Relaxed structures from a DFT study of the reaction SiHCl3(g) → SiHCl2* + Cl* (dissociative adsorption) at the two atoms of one dimer (bare Si and bare Si) on otherwise H-covered Si(001)-2×1, with one C atom in the nearest like top site that isn't bonded to the site

They can include metastable forms and reference structures, such as a clean host or a free molecule. Learned potentials proposed many of the starting structures, and made any amorphous part.

A slab (CCl3H47Si112), relaxed in r2SCAN+rVV10 with the first 64 atoms held:
163
Lattice="15.3748 0 0 0 15.3748 0 0 0 27.5" pbc="T T F"
H 1.922 0.789 6
H 5.766 0.789 6
H 9.609 0.789 6
H 13.453 0.789 6
H 1.922 3.055 6
H 5.766 3.055 6
H 9.609 3.055 6
H 13.453 3.055 6
H 1.922 4.633 6
H 5.766 4.633 6
H 9.609 4.633 6
H 13.453 4.633 6
H 1.922 6.899 6
H 5.766 6.899 6
H 9.609 6.899 6
H 13.453 6.899 6
H 1.922 8.476 6
H 5.766 8.476 6
H 9.609 8.476 6
H 13.453 8.476 6
H 1.922 10.742 6
H 5.766 10.742 6
H 9.609 10.742 6
H 13.453 10.742 6
H 1.922 12.32 6
H 5.766 12.32 6
H 9.609 12.32 6
H 13.453 12.32 6
H 1.922 14.586 6
H 5.766 14.586 6
H 9.609 14.586 6
H 13.453 14.586 6
Si 1.922 1.922 6.968
Si 5.766 1.922 6.968
Si 9.609 1.922 6.968
Si 13.453 1.922 6.968
Si 1.922 5.766 6.968
Si 5.766 5.766 6.968
Si 9.609 5.766 6.968
Si 13.453 5.766 6.968
Si 1.922 9.609 6.968
Si 5.766 9.609 6.968
Si 9.609 9.609 6.968
Si 13.453 9.609 6.968
Si 1.922 13.453 6.968
Si 5.766 13.453 6.968
Si 9.609 13.453 6.968
Si 13.453 13.453 6.968
Si 0 1.922 8.327
Si 3.844 1.922 8.327
Si 7.687 1.922 8.327
Si 11.531 1.922 8.327
Si 0 5.766 8.327
Si 3.844 5.766 8.327
Si 7.687 5.766 8.327
Si 11.531 5.766 8.327
Si 0 9.609 8.327
Si 3.844 9.609 8.327
Si 7.687 9.609 8.327
Si 11.531 9.609 8.327
Si 0 13.453 8.327
Si 3.844 13.453 8.327
Si 7.687 13.453 8.327
Si 11.531 13.453 8.327
Si 3.887 0.006 9.696
Si 15.34 0.003 9.69
Si 3.864 3.844 9.675
Si 7.641 3.842 9.668
Si 11.58 3.845 9.665
Si 15.339 3.846 9.687
Si 3.887 7.679 9.697
Si 7.652 7.688 9.682
Si 11.574 7.688 9.684
Si 15.337 7.683 9.694
Si 3.877 11.531 9.687
Si 7.651 11.533 9.683
Si 11.561 11.534 9.688
Si 15.336 11.53 9.689
Si 7.645 15.372 9.678
Si 11.57 15.373 9.681
Si 9.613 3.84 10.896
Si 9.611 7.72 10.94
Si 9.604 15.351 10.93
Si 1.924 0.002 10.962
Si 1.918 3.843 10.961
Si 1.924 7.684 10.963
Si 1.92 11.529 10.96
Si 9.602 11.55 10.957
Si 13.448 0.01 11.14
Si 5.749 3.837 11.104
Si 13.449 3.851 11.13
Si 5.769 11.532 11.132
Si 13.446 11.527 11.139
Si 5.783 0.019 11.153
Si 5.786 7.662 11.152
Si 13.447 7.676 11.153
Si 9.625 1.912 12.189
Si 9.651 5.774 12.198
Si 1.927 1.923 12.28
Si 1.923 5.761 12.281
Si 1.923 9.607 12.278
Si 9.634 9.629 12.27
Si 1.922 13.452 12.276
Si 9.604 13.462 12.285
Si 13.438 1.945 12.541
Si 5.768 9.598 12.528
Si 5.773 13.459 12.537
Si 13.448 13.457 12.535
Si 5.807 1.966 12.555
Si 5.799 5.712 12.552
Si 13.417 5.746 12.567
Si 13.436 9.604 12.551
Si 11.373 1.947 13.743
Si 7.9 2.14 13.736
Si 7.886 5.47 13.737
Si 0.107 1.926 13.772
Si 3.749 1.929 13.77
Si 0.101 5.759 13.774
Si 3.745 5.751 13.776
Si 11.352 5.784 13.801
Si 0.107 9.607 13.77
Si 3.738 9.607 13.772
Si 7.803 9.585 13.759
Si 11.404 9.556 13.805
Si 0.11 13.453 13.771
Si 3.736 13.453 13.768
Si 7.797 13.507 13.789
Si 11.417 13.461 13.778
C 8.451 3.817 14.582
Si 8.73 7.541 14.558
Si 10.421 3.842 14.82
Si 0.722 0.002 14.986
Si 3.132 0.004 14.985
Si 10.806 0.028 14.974
Si 8.404 0.135 14.969
Si 0.714 3.843 14.999
Si 3.118 3.837 14.999
Si 0.716 7.683 14.987
Si 3.123 7.681 14.981
Si 0.72 11.529 14.989
Si 3.129 11.531 14.99
Si 8.424 11.535 14.994
Si 10.831 11.521 14.986
Si 10.938 7.666 15.182
H 8.061 3.822 15.608
H 5.786 5.704 16.159
H 10.641 3.809 16.296
H 0.193 0.002 16.383
H 3.664 0.001 16.38
H 7.873 0.122 16.366
H 11.348 0.059 16.365
H 0.18 3.84 16.393
H 3.658 3.837 16.393
H 0.198 7.684 16.387
H 3.638 7.686 16.383
H 0.188 11.53 16.384
H 3.667 11.53 16.383
H 7.882 11.506 16.386
H 11.346 11.54 16.387
Cl 6.665 8.234 17.222
Si 6.24 6.253 17.445
Cl 7.932 5.289 18.025
Cl 4.801 6.015 18.848

A slab (CCl3H47Si112), relaxed in r2SCAN+rVV10 with the first 64 atoms held:
163
Lattice="15.3748 0 0 0 15.3748 0 0 0 27.5" pbc="T T F"
H 1.922 0.789 6
H 5.766 0.789 6
H 9.609 0.789 6
H 13.453 0.789 6
H 1.922 3.055 6
H 5.766 3.055 6
H 9.609 3.055 6
H 13.453 3.055 6
H 1.922 4.633 6
H 5.766 4.633 6
H 9.609 4.633 6
H 13.453 4.633 6
H 1.922 6.899 6
H 5.766 6.899 6
H 9.609 6.899 6
H 13.453 6.899 6
H 1.922 8.476 6
H 5.766 8.476 6
H 9.609 8.476 6
H 13.453 8.476 6
H 1.922 10.742 6
H 5.766 10.742 6
H 9.609 10.742 6
H 13.453 10.742 6
H 1.922 12.32 6
H 5.766 12.32 6
H 9.609 12.32 6
H 13.453 12.32 6
H 1.922 14.586 6
H 5.766 14.586 6
H 9.609 14.586 6
H 13.453 14.586 6
Si 1.922 1.922 6.968
Si 5.766 1.922 6.968
Si 9.609 1.922 6.968
Si 13.453 1.922 6.968
Si 1.922 5.766 6.968
Si 5.766 5.766 6.968
Si 9.609 5.766 6.968
Si 13.453 5.766 6.968
Si 1.922 9.609 6.968
Si 5.766 9.609 6.968
Si 9.609 9.609 6.968
Si 13.453 9.609 6.968
Si 1.922 13.453 6.968
Si 5.766 13.453 6.968
Si 9.609 13.453 6.968
Si 13.453 13.453 6.968
Si 0 1.922 8.327
Si 3.844 1.922 8.327
Si 7.687 1.922 8.327
Si 11.531 1.922 8.327
Si 0 5.766 8.327
Si 3.844 5.766 8.327
Si 7.687 5.766 8.327
Si 11.531 5.766 8.327
Si 0 9.609 8.327
Si 3.844 9.609 8.327
Si 7.687 9.609 8.327
Si 11.531 9.609 8.327
Si 0 13.453 8.327
Si 3.844 13.453 8.327
Si 7.687 13.453 8.327
Si 11.531 13.453 8.327
Si 3.887 0.006 9.696
Si 15.34 0.003 9.69
Si 3.864 3.844 9.675
Si 7.641 3.841 9.667
Si 11.584 3.844 9.662
Si 15.342 3.846 9.687
Si 3.887 7.68 9.698
Si 7.652 7.689 9.683
Si 11.574 7.689 9.684
Si 15.337 7.683 9.695
Si 3.876 11.531 9.687
Si 7.649 11.534 9.682
Si 11.557 11.532 9.69
Si 15.334 11.53 9.689
Si 7.645 15.372 9.678
Si 11.571 15.373 9.681
Si 9.617 3.833 10.888
Si 9.611 7.718 10.942
Si 9.604 15.347 10.929
Si 1.925 0.003 10.962
Si 1.921 3.845 10.963
Si 1.925 7.683 10.964
Si 1.918 11.531 10.959
Si 9.596 11.543 10.961
Si 13.448 0.01 11.139
Si 5.75 3.839 11.104
Si 13.452 3.851 11.129
Si 5.769 11.533 11.132
Si 13.443 11.527 11.14
Si 5.782 0.021 11.153
Si 5.787 7.663 11.154
Si 13.446 7.677 11.153
Si 9.626 1.909 12.186
Si 9.653 5.765 12.187
Si 1.929 1.925 12.28
Si 1.929 5.763 12.286
Si 1.919 9.609 12.275
Si 9.625 9.623 12.284
Si 1.921 13.454 12.275
Si 9.603 13.46 12.284
Si 13.44 1.945 12.54
Si 5.765 9.601 12.531
Si 5.772 13.461 12.537
Si 13.448 13.458 12.535
Si 5.807 1.968 12.555
Si 5.799 5.713 12.556
Si 13.422 5.746 12.567
Si 13.435 9.603 12.553
Si 11.375 1.943 13.739
Si 7.901 2.142 13.733
Si 7.892 5.472 13.722
Si 0.109 1.928 13.771
Si 3.75 1.932 13.772
Si 0.105 5.761 13.775
Si 3.748 5.753 13.786
Si 11.354 5.778 13.794
Si 0.107 9.607 13.771
Si 3.733 9.609 13.769
Si 7.79 9.595 13.781
Si 11.403 9.562 13.812
Si 0.109 13.454 13.77
Si 3.735 13.455 13.768
Si 7.797 13.515 13.788
Si 11.416 13.462 13.777
Si 8.721 7.543 14.547
C 8.457 3.821 14.572
Si 10.424 3.837 14.813
Si 0.722 0.004 14.986
Si 3.133 0.006 14.985
Si 10.805 0.029 14.974
Si 8.403 0.142 14.969
Si 0.717 3.843 14.999
Si 3.122 3.838 15.006
Si 0.719 7.685 14.989
Si 3.128 7.686 14.988
Si 0.718 11.531 14.989
Si 3.127 11.533 14.988
Si 10.83 11.528 14.991
Si 8.423 11.551 15.002
Si 10.922 7.662 15.164
H 8.052 3.812 15.592
H 10.641 3.803 16.291
H 0.193 0.003 16.382
H 3.665 0.001 16.38
H 7.872 0.122 16.366
H 11.349 0.061 16.364
H 0.177 3.839 16.391
H 3.655 3.831 16.401
H 0.194 7.687 16.386
H 3.65 7.705 16.387
H 0.187 11.532 16.384
H 3.664 11.531 16.381
H 7.885 11.531 16.394
H 11.345 11.549 16.393
Cl 6.16 6.024 17.063
H 8.951 5.565 17.566
Cl 7.443 3.205 18.236
Si 7.664 5.227 18.185
Cl 7.572 5.974 20.064

A slab (CCl3H47Si112), relaxed in r2SCAN+rVV10 with the first 64 atoms held:
163
Lattice="15.3748 0 0 0 15.3748 0 0 0 27.5" pbc="T T F"
H 1.922 0.789 6
H 5.766 0.789 6
H 9.609 0.789 6
H 13.453 0.789 6
H 1.922 3.055 6
H 5.766 3.055 6
H 9.609 3.055 6
H 13.453 3.055 6
H 1.922 4.633 6
H 5.766 4.633 6
H 9.609 4.633 6
H 13.453 4.633 6
H 1.922 6.899 6
H 5.766 6.899 6
H 9.609 6.899 6
H 13.453 6.899 6
H 1.922 8.476 6
H 5.766 8.476 6
H 9.609 8.476 6
H 13.453 8.476 6
H 1.922 10.742 6
H 5.766 10.742 6
H 9.609 10.742 6
H 13.453 10.742 6
H 1.922 12.32 6
H 5.766 12.32 6
H 9.609 12.32 6
H 13.453 12.32 6
H 1.922 14.586 6
H 5.766 14.586 6
H 9.609 14.586 6
H 13.453 14.586 6
Si 1.922 1.922 6.968
Si 5.766 1.922 6.968
Si 9.609 1.922 6.968
Si 13.453 1.922 6.968
Si 1.922 5.766 6.968
Si 5.766 5.766 6.968
Si 9.609 5.766 6.968
Si 13.453 5.766 6.968
Si 1.922 9.609 6.968
Si 5.766 9.609 6.968
Si 9.609 9.609 6.968
Si 13.453 9.609 6.968
Si 1.922 13.453 6.968
Si 5.766 13.453 6.968
Si 9.609 13.453 6.968
Si 13.453 13.453 6.968
Si 0 1.922 8.327
Si 3.844 1.922 8.327
Si 7.687 1.922 8.327
Si 11.531 1.922 8.327
Si 0 5.766 8.327
Si 3.844 5.766 8.327
Si 7.687 5.766 8.327
Si 11.531 5.766 8.327
Si 0 9.609 8.327
Si 3.844 9.609 8.327
Si 7.687 9.609 8.327
Si 11.531 9.609 8.327
Si 0 13.453 8.327
Si 3.844 13.453 8.327
Si 7.687 13.453 8.327
Si 11.531 13.453 8.327
Si 3.887 0.006 9.696
Si 15.34 0.003 9.69
Si 3.864 3.843 9.675
Si 7.642 3.841 9.667
Si 11.582 3.845 9.665
Si 15.34 3.846 9.687
Si 3.886 7.68 9.697
Si 7.651 7.689 9.681
Si 11.575 7.688 9.683
Si 15.337 7.684 9.694
Si 3.876 11.531 9.687
Si 7.651 11.533 9.682
Si 11.561 11.533 9.688
Si 15.335 11.529 9.69
Si 7.645 15.373 9.679
Si 11.57 15.373 9.682
Si 9.615 3.837 10.894
Si 9.611 7.718 10.937
Si 9.603 15.352 10.932
Si 1.924 0.002 10.961
Si 1.919 3.844 10.961
Si 1.924 7.684 10.963
Si 1.92 11.529 10.96
Si 9.601 11.547 10.957
Si 13.448 0.01 11.141
Si 5.749 3.837 11.103
Si 13.45 3.852 11.131
Si 5.769 11.532 11.131
Si 13.445 11.524 11.142
Si 5.783 0.021 11.153
Si 5.787 7.662 11.151
Si 13.447 7.677 11.153
Si 9.625 1.913 12.193
Si 9.651 5.771 12.192
Si 1.927 1.924 12.28
Si 1.924 5.763 12.282
Si 1.922 9.607 12.278
Si 9.635 9.626 12.271
Si 1.922 13.453 12.275
Si 9.605 13.461 12.284
Si 13.438 1.945 12.542
Si 5.767 9.598 12.527
Si 5.771 13.459 12.535
Si 13.448 13.456 12.535
Si 5.808 1.967 12.557
Si 5.799 5.712 12.551
Si 13.419 5.748 12.568
Si 13.435 9.601 12.555
Si 11.374 1.948 13.745
Si 7.9 2.144 13.741
Si 7.887 5.47 13.729
Si 0.108 1.927 13.772
Si 3.749 1.93 13.77
Si 0.105 5.762 13.776
Si 3.747 5.752 13.775
Si 11.351 5.786 13.796
Si 11.4 9.548 13.81
Si 0.109 9.604 13.773
Si 3.738 9.606 13.772
Si 7.802 9.585 13.756
Si 0.11 13.453 13.771
Si 3.736 13.454 13.768
Si 7.796 13.511 13.785
Si 11.417 13.46 13.779
C 8.453 3.822 14.588
Si 8.726 7.537 14.556
Si 10.425 3.845 14.82
Si 0.722 0.003 14.986
Si 3.133 0.004 14.984
Si 10.806 0.028 14.975
Si 8.404 0.136 14.969
Si 0.717 3.844 14.999
Si 3.122 3.84 14.999
Si 0.726 7.683 14.992
Si 3.136 7.681 14.988
Si 0.721 11.529 14.989
Si 3.13 11.531 14.989
Si 8.42 11.538 14.989
Si 10.828 11.518 14.985
Si 10.941 7.658 15.197
H 8.059 3.832 15.613
H 10.647 3.818 16.295
H 0.194 0.002 16.383
H 3.665 0 16.379
H 7.873 0.118 16.366
H 11.347 0.057 16.366
H 0.181 3.839 16.392
H 3.663 3.841 16.392
H 0.201 7.684 16.39
H 3.67 7.684 16.383
H 0.19 11.531 16.385
H 3.668 11.531 16.382
H 7.873 11.517 16.38
H 11.337 11.538 16.39
Cl 7.01 7.919 17.206
H 9.413 9.501 17.434
Si 8.512 8.763 18.323
Cl 9.51 7.289 19.286
Cl 7.663 10.027 19.662
